Relaxed structures from a DFT study of these cases:
- Si in place of one Al atom in the top plane of the Al-terminated Al3Ta(110) surface
- Si in place of one Al atom 1.1 Å below the Al-terminated Al3Ta(110) surface
- Si in place of one Al atom 4.0 Å below the Al-terminated Al3Ta(110) surface
- Si in place of one Al atom 5.3 Å below the Al-terminated Al3Ta(110) surface

They can include metastable forms, forms that only their symmetry keeps from distorting, and reference structures, such as a clean host or a free molecule. Many lattices were held, and may come from another functional. Learned potentials proposed many of the starting structures, and made any amorphous part.

A slab (41 Al, 1 Si and 12 Ta atoms), relaxed in rev-vdW-DF2 with the first 18 atoms held:
54
Lattice="8.5481 0 0 -4.2741 8.1571 0 0 0 24.4" pbc="T T F"
Al 2.137 1.359 5.5
Al 6.411 1.359 5.5
Al -2.137 4.079 5.5
Al 2.137 4.079 5.5
Al -2.137 6.798 5.5
Al 2.137 6.798 5.5
Ta 0 0 6.859
Al 4.274 0 6.859
Al 0 2.719 6.859
Ta 4.274 2.719 6.859
Ta 0 5.438 6.859
Al 4.274 5.438 6.859
Al 2.137 1.359 8.219
Al 6.411 1.359 8.219
Al -2.137 4.079 8.219
Al 2.137 4.079 8.219
Al -2.137 6.798 8.219
Al 2.137 6.798 8.219
Al 0.001 0 9.591
Ta 4.274 0 9.612
Ta 0.001 2.719 9.611
Al 4.272 2.719 9.589
Al 0.004 5.438 9.589
Ta 4.273 5.439 9.611
Al 2.137 1.359 10.946
Al 6.412 1.36 10.939
Al -2.137 4.078 10.921
Al 2.137 4.078 10.945
Al -2.138 6.797 10.939
Al 2.137 6.798 10.946
Ta 0 0 12.322
Al 4.274 0 12.319
Al 0.003 2.717 12.318
Ta 4.274 2.721 12.317
Ta -0.001 5.436 12.317
Al 4.273 5.44 12.318
Al 6.405 1.352 13.633
Al -2.137 4.078 13.596
Al -2.131 6.805 13.633
Al 2.138 1.359 13.654
Al 2.137 4.078 13.651
Al 2.136 6.798 13.654
Ta 4.274 0 15.032
Ta -0.027 2.733 15.022
Ta 4.301 5.423 15.022
Al 4.252 2.711 15.237
Al 0.022 5.446 15.237
Al 0 0 15.254
Si -2.137 4.079 16.112
Al 2.126 1.367 16.3
Al 6.39 1.38 16.271
Al 2.137 4.078 16.303
Al -2.117 6.777 16.271
Al 2.148 6.79 16.3

A slab (41 Al, 1 Si and 12 Ta atoms), relaxed in rev-vdW-DF2 with the first 18 atoms held:
54
Lattice="8.5481 0 0 -4.2741 8.1571 0 0 0 24.4" pbc="T T F"
Al 2.137 1.359 5.5
Al 6.411 1.359 5.5
Al -2.137 4.079 5.5
Al 2.137 4.079 5.5
Al -2.137 6.798 5.5
Al 2.137 6.798 5.5
Ta 0 0 6.859
Al 4.274 0 6.859
Al 0 2.719 6.859
Ta 4.274 2.719 6.859
Ta 0 5.438 6.859
Al 4.274 5.438 6.859
Al 2.137 1.359 8.219
Al 6.411 1.359 8.219
Al -2.137 4.079 8.219
Al 2.137 4.079 8.219
Al -2.137 6.798 8.219
Al 2.137 6.798 8.219
Al 0 0 9.598
Ta 4.274 0 9.609
Ta 0 2.717 9.611
Al 4.275 2.719 9.586
Al 0 5.437 9.586
Ta 4.274 5.44 9.611
Al 2.135 1.359 10.939
Al 6.413 1.358 10.94
Al -2.137 4.078 10.94
Al 2.137 4.078 10.94
Al -2.139 6.798 10.939
Al 2.139 6.798 10.939
Al 4.274 0 12.303
Al 0 2.718 12.312
Ta 4.274 2.721 12.309
Ta 0 5.436 12.309
Al 4.274 5.439 12.312
Ta 0 0 12.366
Al 2.16 1.359 13.634
Al 6.388 1.359 13.634
Al -2.137 4.078 13.641
Al 2.137 4.078 13.641
Al -2.114 6.797 13.634
Al 2.113 6.797 13.634
Ta 4.274 0 15.011
Ta 0 2.646 15.011
Ta 4.274 5.511 15.011
Si 0 0 15.23
Al 4.274 2.741 15.221
Al 0 5.416 15.221
Al 2.147 1.347 16.27
Al 6.401 1.347 16.27
Al -2.137 4.078 16.279
Al 2.136 4.079 16.279
Al -2.128 6.81 16.27
Al 2.127 6.81 16.27

A slab (41 Al, 1 Si and 12 Ta atoms), relaxed in rev-vdW-DF2 with the first 18 atoms held:
54
Lattice="8.5481 0 0 -4.2741 8.1571 0 0 0 24.4" pbc="T T F"
Al 2.137 1.359 5.5
Al 6.411 1.359 5.5
Al -2.137 4.079 5.5
Al 2.137 4.079 5.5
Al -2.137 6.798 5.5
Al 2.137 6.798 5.5
Ta 0 0 6.859
Al 4.274 0 6.859
Al 0 2.719 6.859
Ta 4.274 2.719 6.859
Ta 0 5.438 6.859
Al 4.274 5.438 6.859
Al 2.137 1.359 8.219
Al 6.411 1.359 8.219
Al -2.137 4.079 8.219
Al 2.137 4.079 8.219
Al -2.137 6.798 8.219
Al 2.137 6.798 8.219
Ta 4.274 0.005 9.605
Ta 0 2.713 9.605
Al 4.275 2.72 9.581
Al 0.001 5.438 9.579
Al -4.273 8.156 9.581
Ta 4.274 5.438 9.673
Al 2.137 1.359 10.935
Al 6.411 1.359 10.935
Al -2.114 4.079 10.937
Al 2.114 4.079 10.937
Al -2.114 6.797 10.937
Al 2.114 6.797 10.937
Al 4.274 0.018 12.304
Al 0 2.701 12.304
Ta 4.273 2.781 12.298
Ta -0.001 5.438 12.296
Si 4.274 5.438 12.299
Ta 4.274 8.094 12.298
Al 2.136 1.359 13.634
Al 6.41 1.359 13.633
Al -2.108 4.082 13.628
Al 2.107 4.082 13.628
Al -2.108 6.793 13.627
Al 2.107 6.793 13.628
Ta 4.273 5.438 14.905
Ta 4.273 0.004 15.001
Ta -0.001 2.715 15.001
Al 4.273 2.724 15.223
Al -0.001 5.438 15.245
Al 4.273 8.152 15.223
Al 2.136 1.36 16.266
Al 6.41 1.36 16.266
Al 2.144 4.085 16.256
Al 6.402 4.085 16.256
Al -2.146 6.791 16.256
Al 2.144 6.791 16.256

A slab (41 Al, 1 Si and 12 Ta atoms), relaxed in rev-vdW-DF2 with the first 18 atoms held:
54
Lattice="8.5481 0 0 -4.2741 8.1571 0 0 0 24.4" pbc="T T F"
Al 2.137 1.359 5.5
Al 6.411 1.359 5.5
Al -2.137 4.079 5.5
Al 2.137 4.079 5.5
Al -2.137 6.798 5.5
Al 2.137 6.798 5.5
Ta 0 0 6.859
Al 4.274 0 6.859
Al 0 2.719 6.859
Ta 4.274 2.719 6.859
Ta 0 5.438 6.859
Al 4.274 5.438 6.859
Al 2.137 1.359 8.219
Al 6.411 1.359 8.219
Al -2.137 4.079 8.219
Al 2.137 4.079 8.219
Al -2.137 6.798 8.219
Al 2.137 6.798 8.219
Al 0.002 0 9.584
Ta 4.274 0 9.612
Ta 0.031 2.744 9.63
Al 4.301 2.705 9.572
Ta 4.244 5.413 9.63
Al -0.024 5.453 9.572
Al 2.137 1.37 10.942
Al 6.413 1.355 10.941
Al -2.137 4.079 10.941
Si 2.137 4.078 10.939
Al -2.138 6.802 10.941
Al 2.137 6.787 10.942
Ta 0 0 12.301
Al 4.276 0 12.309
Al -0.026 2.705 12.322
Ta 4.246 2.742 12.28
Ta 0.028 5.415 12.28
Al 4.304 5.453 12.322
Al 2.138 1.358 13.646
Al 6.408 1.358 13.643
Al -2.136 4.078 13.645
Al 2.138 4.079 13.629
Al -2.132 6.799 13.644
Al 2.138 6.799 13.646
Ta 4.275 0 15.008
Ta 0.001 2.721 15.008
Ta 4.274 5.435 15.008
Al 0.001 -0.001 15.243
Al 4.272 2.718 15.233
Al 0.004 5.438 15.234
Al 2.138 1.361 16.281
Al 6.412 1.359 16.278
Al -2.136 4.079 16.277
Al 2.139 4.077 16.275
Al -2.135 6.796 16.278
Al 2.139 6.795 16.281
